Relaxed structures from a DFT study of interstitial Mo in GaN (P63mc)

They can include metastable forms and reference structures, such as a clean host or a free molecule. Learned potentials proposed many of the starting structures, and made any amorphous part.

A periodic cell (Ga78MoN78, charge +1, net moment 1 μB), relaxed in HSE06:
157
Lattice="11.1438 -2.7574 5.1846 -1.592 -8.2721 10.3692 6.3679 -5.5148 -10.3692" pbc="T T T"
N 7.927 -6.45 -8.366
Ga 6.338 -7.366 -7.773
N 6.357 -7.353 -5.827
N 9.551 -7.358 -5.795
N 12.739 -7.359 -5.819
N 4.772 -4.599 -5.826
Ga 6.359 -9.187 -5.196
Ga 4.771 -6.433 -5.184
Ga 7.95 -6.441 -5.185
Ga 11.15 -6.436 -5.181
N 6.353 -9.177 -3.246
N 9.568 -9.184 -3.24
N 12.733 -9.191 -3.231
N 15.904 -9.192 -3.238
N 4.77 -6.43 -3.232
N 7.959 -6.442 -3.235
N 11.149 -6.431 -3.23
N 3.182 -3.681 -3.232
N 6.368 -3.695 -3.239
Ga 7.958 -10.061 -2.659
Ga 4.776 -10.105 -2.593
Ga 11.148 -10.109 -2.591
Ga 14.318 -10.115 -2.591
Ga 12.735 -7.353 -2.594
Ga 15.901 -7.355 -2.591
Ga 6.361 -7.341 -2.598
Ga 9.558 -7.345 -2.604
Ga 4.773 -4.598 -2.593
Ga 7.967 -4.606 -2.604
N 7.959 -9.936 -0.7
N 9.569 -7.329 -0.652
N 7.983 -4.617 -0.652
N 6.321 -12.848 -0.648
N 4.771 -10.098 -0.637
N 11.153 -10.101 -0.637
N 14.329 -10.111 -0.64
N 3.18 -7.35 -0.638
N 12.744 -7.352 -0.643
N 6.358 -7.321 -0.644
N 4.777 -4.594 -0.639
N 11.156 -4.59 -0.637
N 3.178 -1.883 -0.65
Ga 7.961 -11.679 -0.162
Ga 1.354 -1.053 -0.16
Ga 4.748 -11.934 0.011
Ga 11.175 -11.935 0.011
Ga 14.339 -11.945 0.001
Ga 12.747 -9.185 0
Ga 6.326 -9.132 0.005
Ga 9.597 -9.137 0
Ga 4.764 -6.427 0.001
Ga 7.971 -6.441 -0.007
Ga 11.158 -6.429 -0.017
Ga 14.329 -6.436 -0.001
Ga 3.177 -3.701 0.01
Ga 6.399 -3.74 -0.002
Mo 7.963 -13.784 0.765
N 9.557 -9.191 1.946
N 11.141 -6.453 1.935
N 7.96 -6.439 1.947
N 6.367 -3.685 1.944
N 9.532 -3.672 1.934
N 9.583 -14.72 2.016
N 4.749 -11.934 1.96
N 7.962 -11.919 2.02
N 11.171 -11.936 1.96
N 14.333 -11.946 1.954
N 3.18 -9.185 1.959
N 6.363 -9.185 1.951
N 12.74 -9.188 1.953
N 1.591 -6.437 1.957
N 4.772 -6.437 1.953
N 3.179 -3.703 1.958
Ga 11.103 -4.62 2.521
Ga 12.753 -12.868 2.599
Ga 6.304 -12.831 2.648
Ga 4.768 -10.096 2.599
Ga 7.961 -10.086 2.6
Ga 11.153 -10.099 2.597
Ga 14.327 -10.109 2.593
Ga 3.182 -7.351 2.598
Ga 9.547 -7.357 2.588
Ga 12.735 -7.355 2.59
Ga 6.365 -7.346 2.591
Ga 1.58 -4.607 2.598
Ga 4.779 -4.607 2.593
Ga 7.953 -4.604 2.586
Ga 3.184 -1.909 2.646
Ga 6.394 -1.853 2.602
Ga 9.619 -12.83 2.655
N 14.315 -15.629 4.546
N 7.958 -10.113 4.546
N 11.143 -10.114 4.549
N 6.362 -7.354 4.54
N 9.526 -7.382 4.539
N 12.724 -7.361 4.546
N 10.989 -4.684 4.481
N 4.769 -4.599 4.542
N 7.923 -4.607 4.537
N 6.361 -12.869 4.576
N 9.563 -12.862 4.585
N 12.737 -12.867 4.55
N 1.598 -10.11 4.558
N 4.777 -10.111 4.553
N 3.186 -7.352 4.556
N 1.589 -4.593 4.553
Ga 12.727 -14.702 5.19
Ga 4.765 -11.953 5.186
Ga 7.959 -11.947 5.188
Ga 11.156 -11.944 5.206
Ga 14.32 -11.942 5.19
Ga 3.188 -9.19 5.187
Ga 6.374 -9.188 5.173
Ga 9.547 -9.209 5.188
Ga 12.732 -9.199 5.188
Ga 11.108 -6.5 5.187
Ga 1.599 -6.431 5.189
Ga 4.779 -6.434 5.183
Ga 7.949 -6.442 5.182
Ga 3.187 -3.683 5.185
Ga 6.349 -3.68 5.188
Ga 9.475 -3.674 5.185
N 12.73 -14.702 7.14
N 7.963 -11.95 7.141
N 6.39 -9.186 7.123
N 9.561 -9.196 7.139
N 4.785 -6.431 7.137
N 7.96 -6.435 7.134
N 11.136 -6.443 7.134
N 11.151 -11.946 7.153
N 3.197 -9.197 7.156
N 1.594 -6.42 7.158
Ga 4.82 -10.133 7.71
Ga 9.558 -12.866 7.775
Ga 12.738 -12.867 7.786
Ga 1.592 -10.122 7.762
Ga 7.974 -10.113 7.771
Ga 11.149 -10.111 7.785
Ga 6.374 -7.354 7.775
Ga 9.544 -7.361 7.776
Ga -0.009 -7.347 7.764
Ga 3.2 -7.345 7.764
N 4.93 -10.195 9.669
N 7.999 -10.114 9.722
N 11.159 -10.109 9.742
N 6.384 -7.356 9.73
N 9.554 -7.355 9.727
N 3.233 -7.328 9.72
Ga 3.421 -9.325 10.21
Ga 7.966 -11.949 10.35
Ga 11.151 -11.946 10.369
Ga 6.444 -9.185 10.372
Ga 9.572 -9.188 10.369
N 11.133 -11.954 12.338
N 6.379 -9.191 12.32
N 9.55 -9.186 12.324
Ga 7.965 -10.113 12.961

A periodic cell (Ga78MoN78, charge +2, net moment 2 μB), relaxed in HSE06:
157
Lattice="11.1438 -2.7574 5.1846 -1.592 -8.2721 10.3692 6.3679 -5.5148 -10.3692" pbc="T T T"
N 7.985 -6.452 -8.455
Ga 6.351 -7.374 -7.783
N 12.74 -7.352 -5.818
N 6.367 -7.347 -5.841
N 4.772 -4.604 -5.834
N 9.534 -7.372 -5.742
Ga 6.354 -9.184 -5.198
Ga 4.77 -6.438 -5.189
Ga 7.944 -6.441 -5.16
Ga 11.152 -6.436 -5.172
N 6.372 -3.722 -3.267
N 6.347 -9.17 -3.248
N 9.566 -9.191 -3.221
N 12.741 -9.188 -3.23
N 15.924 -9.195 -3.243
N 4.768 -6.431 -3.237
N 7.955 -6.442 -3.221
N 11.149 -6.431 -3.223
N 3.175 -3.692 -3.239
Ga 4.775 -10.105 -2.592
Ga 7.947 -10.05 -2.648
Ga 11.158 -10.1 -2.584
Ga 14.325 -10.114 -2.592
Ga 12.738 -7.351 -2.593
Ga 15.907 -7.36 -2.596
Ga 6.354 -7.339 -2.59
Ga 9.559 -7.345 -2.598
Ga 4.769 -4.601 -2.598
Ga 7.967 -4.614 -2.588
N 7.944 -9.931 -0.694
N 3.08 -1.874 -0.668
N 6.421 -12.901 -0.594
N 4.785 -10.117 -0.633
N 11.151 -10.097 -0.632
N 14.328 -10.114 -0.642
N 3.184 -7.357 -0.635
N 12.74 -7.352 -0.642
N 6.349 -7.313 -0.639
N 9.562 -7.325 -0.648
N 4.761 -4.575 -0.642
N 7.967 -4.608 -0.643
N 11.145 -4.589 -0.635
Ga 7.952 -11.667 -0.123
Ga 1.338 -1.055 -0.127
Ga 4.773 -11.948 0.015
Ga 11.165 -11.922 0.023
Ga 14.329 -11.946 0
Ga 3.185 -9.193 0.01
Ga 12.748 -9.183 0.001
Ga 6.322 -9.123 0.007
Ga 9.592 -9.133 -0.004
Ga 4.757 -6.418 0.004
Ga 7.965 -6.434 -0.004
Ga 11.154 -6.427 -0.015
Ga 14.328 -6.446 -0.01
Ga 3.16 -3.7 0.019
Ga 6.381 -3.723 0
Mo 8.163 -13.907 0.78
N 7.987 -11.971 1.918
N 9.558 -9.196 1.943
N 11.136 -6.453 1.938
N 7.955 -6.434 1.948
N 6.348 -3.667 1.941
N 9.518 -3.668 1.935
N 4.77 -11.946 1.962
N 11.168 -11.935 1.971
N 14.331 -11.95 1.954
N 3.188 -9.193 1.967
N 6.371 -9.201 1.956
N 12.742 -9.191 1.954
N 1.596 -6.445 1.963
N 4.771 -6.441 1.957
N 3.175 -3.704 1.966
N 9.499 -14.675 2.173
Ga 11.082 -4.62 2.523
Ga 12.755 -12.867 2.605
Ga 6.328 -12.849 2.622
Ga 4.772 -10.103 2.605
Ga 7.974 -10.097 2.586
Ga 11.159 -10.094 2.603
Ga 14.328 -10.112 2.594
Ga 3.184 -7.359 2.607
Ga 9.54 -7.357 2.587
Ga 12.726 -7.363 2.592
Ga 6.368 -7.35 2.586
Ga 1.577 -4.617 2.6
Ga 4.777 -4.611 2.596
Ga 7.937 -4.595 2.583
Ga 6.359 -1.833 2.592
Ga 9.647 -12.806 2.736
Ga 3.176 -1.95 2.729
N 14.336 -15.629 4.549
N 6.379 -12.88 4.546
N 7.962 -10.13 4.525
N 6.363 -7.353 4.533
N 9.52 -7.385 4.537
N 12.719 -7.365 4.549
N 10.978 -4.679 4.48
N 4.764 -4.596 4.545
N 7.913 -4.604 4.535
N 12.741 -12.867 4.557
N 9.565 -12.84 4.635
N 1.601 -10.107 4.582
N 4.776 -10.115 4.569
N 11.147 -10.114 4.553
N 3.183 -7.359 4.577
N 1.583 -4.594 4.553
Ga 12.734 -14.702 5.192
Ga 4.77 -11.973 5.161
Ga 7.952 -11.944 5.214
Ga 11.172 -11.935 5.233
Ga 3.189 -9.193 5.204
Ga 6.389 -9.184 5.152
Ga 9.548 -9.212 5.184
Ga 12.736 -9.203 5.193
Ga 11.102 -6.501 5.181
Ga 1.584 -6.428 5.179
Ga 4.785 -6.43 5.175
Ga 7.947 -6.439 5.179
Ga 3.18 -3.702 5.212
Ga 6.345 -3.673 5.188
Ga 9.466 -3.677 5.18
N 12.738 -14.701 7.145
N 6.416 -9.176 7.098
N 9.565 -9.195 7.135
N 1.573 -6.406 7.147
N 4.791 -6.421 7.131
N 7.961 -6.433 7.133
N 11.14 -6.443 7.131
N 7.955 -11.946 7.156
N 11.158 -11.948 7.174
N 3.199 -9.198 7.25
Ga 4.891 -10.173 7.644
Ga 1.528 -10.145 7.716
Ga 3.186 -7.279 7.719
Ga 9.556 -12.868 7.78
Ga 12.746 -12.869 7.799
Ga 7.986 -10.108 7.781
Ga 11.148 -10.109 7.788
Ga -0.003 -7.354 7.772
Ga 9.543 -7.361 7.776
Ga 6.375 -7.349 7.772
N 4.945 -10.203 9.615
N 7.989 -10.103 9.731
N 11.149 -10.106 9.742
Ga 3.375 -9.299 9.733
N 6.358 -7.353 9.729
N 9.546 -7.354 9.728
N 3.17 -7.245 9.704
Ga 7.955 -11.944 10.353
Ga 11.135 -11.941 10.358
Ga 6.423 -9.18 10.375
Ga 9.566 -9.186 10.38
N 11.108 -11.947 12.326
N 6.358 -9.188 12.319
N 9.553 -9.193 12.343
Ga 7.952 -10.111 12.961

A periodic cell (Ga78MoN78, charge +3, net moment 3 μB), relaxed in HSE06:
157
Lattice="11.1438 -2.7574 5.1846 -1.592 -8.2721 10.3692 6.3679 -5.5148 -10.3692" pbc="T T T"
N 7.951 -6.45 -8.416
Ga 6.356 -7.368 -7.775
N 4.62 -4.68 -5.893
N 12.743 -7.366 -5.827
N 6.368 -7.343 -5.817
N 9.541 -7.329 -5.826
Ga 6.376 -9.193 -5.174
Ga 9.536 -9.175 -5.179
Ga 4.739 -6.502 -5.186
Ga 11.158 -6.474 -5.185
Ga 7.957 -6.448 -5.159
N 6.42 -3.674 -3.288
N 6.377 -9.198 -3.218
N 9.549 -9.201 -3.224
N 12.733 -9.195 -3.236
N 15.912 -9.216 -3.246
N 7.956 -6.459 -3.217
N 4.781 -6.435 -3.239
N 11.124 -6.426 -3.244
N 3.194 -3.678 -3.246
Ga 15.846 -7.385 -2.669
Ga 4.785 -10.107 -2.58
Ga 7.962 -10.114 -2.574
Ga 11.147 -10.109 -2.598
Ga 14.315 -10.12 -2.598
Ga 6.356 -7.373 -2.583
Ga 9.56 -7.373 -2.586
Ga 12.713 -7.355 -2.602
Ga 4.756 -4.615 -2.597
Ga 7.968 -4.72 -2.445
N 11.142 -10.113 -0.652
N 12.692 -7.362 -0.651
N 4.781 -4.585 -0.661
N 6.378 -12.867 -0.589
N 4.78 -10.104 -0.624
N 7.96 -10.119 -0.594
N 14.303 -10.142 -0.647
N 3.179 -7.352 -0.643
N 9.542 -7.356 -0.639
N 6.362 -7.348 -0.63
N 7.951 -4.61 -0.56
N 11.143 -4.593 -0.645
N 3.178 -1.849 -0.648
Ga 7.97 -11.954 0.011
Ga 14.33 -11.969 0
Ga 4.762 -11.94 -0.016
Ga 11.174 -11.942 -0.038
Ga 3.193 -9.183 0.007
Ga 6.357 -9.182 -0.01
Ga 9.568 -9.188 -0.01
Ga 12.728 -9.197 -0.006
Ga 7.961 -6.461 0.028
Ga 4.761 -6.425 -0.015
Ga 11.124 -6.43 0.001
Ga 14.239 -6.434 -0.006
Ga 3.177 -3.683 -0.004
Ga 6.355 -3.686 0.029
Ga 9.566 -3.68 0.027
Ga 1.588 -0.94 -0.009
N 11.21 -11.933 1.907
N 14.349 -11.949 1.949
N 12.74 -9.19 1.947
N 4.753 -6.409 1.935
N 3.176 -3.673 1.947
N 4.732 -11.944 1.963
N 3.179 -9.188 1.971
N 6.342 -9.158 1.967
N 9.569 -9.181 1.952
N 1.594 -6.434 1.953
N 7.979 -6.435 1.963
N 11.151 -6.431 1.953
N 6.367 -3.691 1.963
N 9.559 -3.675 1.968
N 7.984 -11.961 2.119
Ga 9.721 -12.961 2.451
Ga 6.28 -12.908 2.507
Ga 7.956 -10.013 2.51
Ga 6.353 -7.28 2.529
Ga 12.778 -12.866 2.599
Ga 4.76 -10.104 2.573
Ga 11.16 -10.108 2.588
Ga 14.323 -10.115 2.59
Ga 12.735 -7.358 2.592
Ga 3.18 -7.343 2.591
Ga 9.571 -7.341 2.602
Ga 1.593 -4.598 2.596
Ga 4.762 -4.58 2.595
Ga 7.969 -4.591 2.591
Ga 11.146 -4.597 2.596
Ga 6.385 -1.867 2.6
Ga 3.179 -1.849 2.59
Ga 8.136 -12.05 4.328
N 9.712 -12.955 4.433
N 12.763 -12.861 4.546
N 1.595 -10.115 4.548
N 11.132 -10.116 4.542
N 12.735 -7.359 4.542
N 6.357 -7.18 4.487
N 4.759 -4.556 4.546
N 7.971 -4.575 4.539
N 11.146 -4.604 4.546
N 14.329 -15.622 4.553
N 6.333 -12.84 4.554
N 4.813 -10.134 4.585
N 7.922 -10.094 4.557
N 3.191 -7.354 4.552
N 9.549 -7.366 4.554
N 1.594 -4.595 4.551
Ga 4.501 -12.049 5.037
Ga 6.317 -8.909 5.04
Ga 12.73 -14.701 5.167
Ga 11.192 -11.941 5.189
Ga 3.158 -9.177 5.202
Ga 9.574 -9.188 5.215
Ga 12.736 -9.19 5.184
Ga 1.591 -6.429 5.198
Ga 4.728 -6.362 5.192
Ga 8.003 -6.381 5.183
Ga 11.152 -6.438 5.187
Ga 6.375 -3.677 5.183
Ga 9.561 -3.675 5.171
Mo 6.548 -11.135 5.995
N 12.7 -14.697 7.118
N 11.133 -11.944 7.133
N 3.17 -9.184 7.15
N 6.391 -9.247 7.085
N 4.781 -6.452 7.14
N 7.965 -6.45 7.128
N 11.149 -6.436 7.139
N 9.576 -9.183 7.157
N 1.595 -6.434 7.158
N 7.909 -11.918 7.294
Ga 9.55 -12.868 7.765
Ga 12.724 -12.869 7.775
Ga 1.57 -10.117 7.775
Ga 4.711 -10.077 7.832
Ga 11.169 -10.111 7.793
Ga 0.009 -7.355 7.803
Ga 3.176 -7.34 7.794
Ga 6.383 -7.34 7.771
Ga 9.57 -7.339 7.791
Ga 8.075 -10.057 7.932
N 4.788 -10.123 9.737
N 11.15 -10.109 9.743
N 6.376 -7.38 9.704
N 9.563 -7.353 9.74
N 7.976 -10.089 9.819
N 3.188 -7.359 9.763
Ga 3.174 -9.221 10.348
Ga 11.136 -11.943 10.375
Ga 6.365 -9.188 10.404
Ga 9.586 -9.173 10.423
N 11.142 -11.943 12.33
N 3.194 -9.251 12.285
N 6.367 -9.191 12.341
N 9.568 -9.19 12.363
Ga 7.967 -10.112 12.969

A periodic cell (Ga78MoN78, charge +4), relaxed in HSE06:
157
Lattice="11.1438 -2.7574 5.1846 -1.592 -8.2721 10.3692 6.3679 -5.5148 -10.3692" pbc="T T T"
N 7.954 -6.442 -8.412
Ga 6.357 -7.357 -7.777
N 4.66 -4.648 -5.875
N 12.738 -7.365 -5.823
N 6.362 -7.343 -5.821
N 9.534 -7.321 -5.823
Ga 6.376 -9.193 -5.179
Ga 9.536 -9.175 -5.182
Ga 4.745 -6.478 -5.195
Ga 11.152 -6.463 -5.194
Ga 7.941 -6.449 -5.168
N 3.196 -3.672 -3.252
N 6.484 -3.64 -3.321
N 6.371 -9.219 -3.223
N 9.548 -9.203 -3.226
N 12.731 -9.201 -3.239
N 15.911 -9.208 -3.241
N 7.943 -6.498 -3.223
N 4.783 -6.436 -3.243
N 11.123 -6.431 -3.242
Ga 15.852 -7.377 -2.652
Ga 4.777 -10.116 -2.579
Ga 7.962 -10.121 -2.575
Ga 11.145 -10.111 -2.602
Ga 14.318 -10.114 -2.598
Ga 6.332 -7.413 -2.583
Ga 9.561 -7.385 -2.577
Ga 12.725 -7.372 -2.603
Ga 4.723 -4.627 -2.602
Ga 7.783 -4.828 -2.406
N 11.145 -10.114 -0.655
N 12.7 -7.361 -0.652
N 4.79 -4.584 -0.672
N 6.376 -12.865 -0.586
N 4.775 -10.105 -0.626
N 7.96 -10.119 -0.594
N 14.309 -10.135 -0.649
N 6.362 -7.35 -0.634
N 9.545 -7.357 -0.633
N 3.176 -7.347 -0.649
N 7.948 -4.615 -0.567
N 11.148 -4.598 -0.619
N 3.177 -1.848 -0.649
Ga 7.971 -11.956 -0.003
Ga 14.334 -11.963 -0.003
Ga 4.756 -11.94 -0.018
Ga 11.175 -11.943 -0.045
Ga 3.186 -9.178 -0.002
Ga 6.353 -9.186 -0.01
Ga 9.569 -9.195 -0.01
Ga 12.731 -9.197 -0.007
Ga 7.961 -6.479 0.046
Ga 4.761 -6.428 -0.014
Ga 11.13 -6.447 0.019
Ga 14.256 -6.43 -0.016
Ga 3.177 -3.681 -0.005
Ga 6.347 -3.676 0.041
Ga 9.565 -3.684 0.024
Ga 1.587 -0.938 -0.01
N 14.348 -11.95 1.944
N 11.216 -11.931 1.898
N 12.738 -9.188 1.945
N 1.591 -6.43 1.949
N 4.755 -6.409 1.934
N 3.181 -3.671 1.945
N 4.73 -11.939 1.961
N 3.173 -9.178 1.956
N 6.34 -9.159 1.965
N 9.567 -9.181 1.957
N 7.973 -6.438 1.971
N 11.152 -6.431 1.961
N 6.369 -3.692 1.966
N 9.554 -3.677 1.957
N 7.985 -11.959 2.118
Ga 9.741 -12.971 2.44
Ga 6.273 -12.903 2.489
Ga 7.951 -10.005 2.495
Ga 6.348 -7.287 2.548
Ga 12.779 -12.866 2.599
Ga 4.747 -10.094 2.564
Ga 11.16 -10.109 2.586
Ga 14.317 -10.117 2.586
Ga 12.735 -7.358 2.593
Ga 3.178 -7.338 2.587
Ga 9.57 -7.339 2.606
Ga 1.599 -4.594 2.593
Ga 4.762 -4.582 2.597
Ga 7.968 -4.594 2.597
Ga 11.145 -4.594 2.598
Ga 6.384 -1.87 2.605
Ga 3.181 -1.847 2.59
Ga 8.118 -12.039 4.232
N 9.699 -12.949 4.42
N 12.754 -12.86 4.545
N 1.585 -10.108 4.543
N 11.119 -10.113 4.542
N 12.737 -7.357 4.54
N 3.182 -7.347 4.546
N 6.35 -7.229 4.506
N 1.592 -4.591 4.548
N 4.758 -4.561 4.547
N 7.966 -4.582 4.541
N 11.142 -4.598 4.546
N 14.324 -15.624 4.553
N 6.327 -12.81 4.595
N 4.776 -10.112 4.553
N 7.893 -10.102 4.597
N 9.548 -7.359 4.554
Ga 4.558 -11.987 5.038
Ga 6.291 -8.988 5.041
Ga 12.727 -14.701 5.169
Ga 11.178 -11.941 5.178
Ga 3.149 -9.169 5.191
Ga 9.567 -9.173 5.205
Ga 12.731 -9.188 5.181
Ga 1.593 -6.422 5.197
Ga 4.732 -6.376 5.18
Ga 7.987 -6.396 5.176
Ga 11.154 -6.432 5.181
Ga 6.371 -3.679 5.18
Ga 9.555 -3.676 5.175
Mo 6.819 -11.29 6.173
N 12.7 -14.695 7.122
N 11.131 -11.939 7.132
N 6.393 -9.316 7.053
N 3.176 -9.189 7.143
N 9.599 -9.153 7.15
N 4.777 -6.458 7.133
N 7.969 -6.451 7.126
N 11.163 -6.42 7.133
N 1.594 -6.438 7.157
N 7.96 -11.951 7.299
Ga 9.669 -12.938 7.84
Ga 12.739 -12.866 7.771
Ga 1.574 -10.113 7.777
Ga 4.718 -10.082 7.824
Ga 11.178 -10.105 7.8
Ga 0.009 -7.355 7.807
Ga 3.174 -7.348 7.79
Ga 6.377 -7.307 7.761
Ga 9.593 -7.3 7.788
Ga 8.076 -9.846 7.971
N 4.789 -10.124 9.732
N 11.147 -10.107 9.745
N 6.382 -7.388 9.69
N 9.561 -7.355 9.735
N 7.973 -10.09 9.811
N 3.19 -7.362 9.76
Ga 3.173 -9.223 10.344
Ga 11.147 -11.935 10.394
Ga 6.351 -9.186 10.415
Ga 9.597 -9.169 10.435
N 11.143 -11.943 12.338
N 3.197 -9.257 12.281
N 6.366 -9.192 12.342
N 9.562 -9.197 12.365
Ga 7.962 -10.116 12.973

A periodic cell (Ga78MoN78, charge +3, net moment 1 μB), relaxed in HSE06:
157
Lattice="11.1438 -2.7574 5.1846 -1.592 -8.2721 10.3692 6.3679 -5.5148 -10.3692" pbc="T T T"
N 7.953 -6.461 -8.427
Ga 6.356 -7.369 -7.78
N 4.637 -4.665 -5.887
N 6.356 -7.363 -5.824
N 12.741 -7.367 -5.827
N 9.541 -7.339 -5.83
Ga 6.374 -9.203 -5.177
Ga 9.538 -9.183 -5.183
Ga 4.743 -6.491 -5.195
Ga 7.943 -6.471 -5.176
Ga 11.153 -6.474 -5.191
N 3.198 -3.676 -3.251
N 6.448 -3.649 -3.321
N 6.376 -9.207 -3.22
N 9.548 -9.203 -3.227
N 12.731 -9.194 -3.237
N 15.914 -9.21 -3.246
N 7.955 -6.474 -3.227
N 4.784 -6.436 -3.244
N 11.121 -6.427 -3.245
Ga 15.85 -7.379 -2.662
Ga 4.783 -10.109 -2.577
Ga 7.963 -10.12 -2.575
Ga 11.147 -10.109 -2.598
Ga 14.317 -10.113 -2.597
Ga 6.349 -7.387 -2.586
Ga 9.56 -7.38 -2.585
Ga 12.716 -7.358 -2.603
Ga 4.756 -4.614 -2.615
Ga 7.899 -4.756 -2.451
N 11.141 -10.109 -0.651
N 12.695 -7.36 -0.652
N 4.791 -4.585 -0.676
N 3.182 -1.85 -0.654
N 6.378 -12.867 -0.589
N 4.778 -10.103 -0.624
N 7.96 -10.121 -0.596
N 14.304 -10.136 -0.647
N 9.543 -7.356 -0.638
N 3.177 -7.349 -0.644
N 6.364 -7.349 -0.636
N 7.956 -4.608 -0.58
N 11.145 -4.595 -0.631
Ga 7.969 -11.955 0.012
Ga 14.332 -11.963 0.003
Ga 4.761 -11.94 -0.017
Ga 11.173 -11.938 -0.036
Ga 3.19 -9.181 0.006
Ga 6.357 -9.184 -0.008
Ga 9.564 -9.19 -0.007
Ga 12.728 -9.195 -0.006
Ga 7.961 -6.465 0.03
Ga 4.764 -6.425 -0.017
Ga 11.126 -6.437 0.008
Ga 14.252 -6.432 -0.013
Ga 3.182 -3.684 -0.011
Ga 6.356 -3.678 0.025
Ga 9.568 -3.675 0.026
Ga 1.59 -0.943 -0.016
N 11.207 -11.93 1.908
N 12.738 -9.189 1.948
N 4.758 -6.413 1.933
N 3.182 -3.679 1.941
N 4.732 -11.942 1.958
N 14.349 -11.948 1.952
N 3.179 -9.187 1.968
N 6.345 -9.161 1.962
N 9.564 -9.181 1.955
N 1.594 -6.437 1.951
N 7.974 -6.435 1.963
N 11.152 -6.432 1.956
N 6.37 -3.691 1.958
N 9.557 -3.676 1.964
N 7.979 -11.964 2.117
Ga 9.718 -12.961 2.448
Ga 6.274 -12.922 2.496
Ga 7.953 -10.016 2.522
Ga 6.353 -7.292 2.546
Ga 12.774 -12.862 2.601
Ga 4.764 -10.101 2.577
Ga 11.155 -10.106 2.59
Ga 14.322 -10.113 2.589
Ga 12.738 -7.357 2.591
Ga 3.183 -7.344 2.59
Ga 9.568 -7.34 2.603
Ga 1.597 -4.6 2.592
Ga 4.766 -4.585 2.593
Ga 7.969 -4.593 2.593
Ga 11.147 -4.596 2.594
Ga 3.182 -1.854 2.584
Ga 6.383 -1.867 2.6
Ga 8.103 -12.073 4.313
N 9.702 -12.958 4.424
N 6.292 -12.897 4.528
N 12.755 -12.857 4.549
N 1.595 -10.111 4.545
N 11.117 -10.112 4.545
N 3.192 -7.357 4.549
N 12.738 -7.358 4.539
N 6.353 -7.209 4.501
N 1.594 -4.6 4.547
N 4.762 -4.562 4.544
N 7.968 -4.578 4.539
N 11.144 -4.602 4.542
N 14.326 -15.621 4.552
N 4.817 -10.136 4.578
N 7.894 -10.073 4.562
N 9.549 -7.357 4.553
Ga 4.556 -12.046 5.015
Ga 6.314 -8.944 5.096
Ga 12.727 -14.7 5.167
Ga 11.176 -11.941 5.185
Ga 3.168 -9.184 5.195
Ga 9.558 -9.175 5.214
Ga 12.731 -9.191 5.182
Ga 1.596 -6.433 5.196
Ga 4.735 -6.372 5.19
Ga 7.992 -6.387 5.183
Ga 11.153 -6.436 5.183
Ga 6.373 -3.679 5.182
Ga 9.559 -3.675 5.171
Mo 6.699 -11.229 6.059
N 12.698 -14.695 7.119
N 11.122 -11.943 7.134
N 3.182 -9.186 7.145
N 6.406 -9.23 7.108
N 4.782 -6.45 7.141
N 7.97 -6.44 7.13
N 11.156 -6.434 7.134
N 9.586 -9.164 7.157
N 1.597 -6.437 7.156
N 7.943 -11.869 7.323
Ga 9.581 -12.893 7.799
Ga 12.727 -12.866 7.772
Ga 1.581 -10.115 7.771
Ga 4.741 -10.071 7.815
Ga 11.168 -10.107 7.794
Ga 0.013 -7.356 7.805
Ga 3.181 -7.344 7.792
Ga 6.387 -7.326 7.777
Ga 9.578 -7.322 7.79
Ga 8.074 -9.97 7.959
N 4.793 -10.121 9.73
N 11.149 -10.109 9.744
N 6.378 -7.372 9.712
N 9.559 -7.356 9.74
N 7.976 -10.08 9.835
N 3.188 -7.359 9.762
Ga 3.178 -9.222 10.342
Ga 11.144 -11.941 10.382
Ga 6.359 -9.18 10.411
Ga 9.592 -9.171 10.433
N 11.146 -11.944 12.332
N 3.195 -9.253 12.28
N 6.365 -9.187 12.347
N 9.569 -9.191 12.369
Ga 7.965 -10.112 12.969
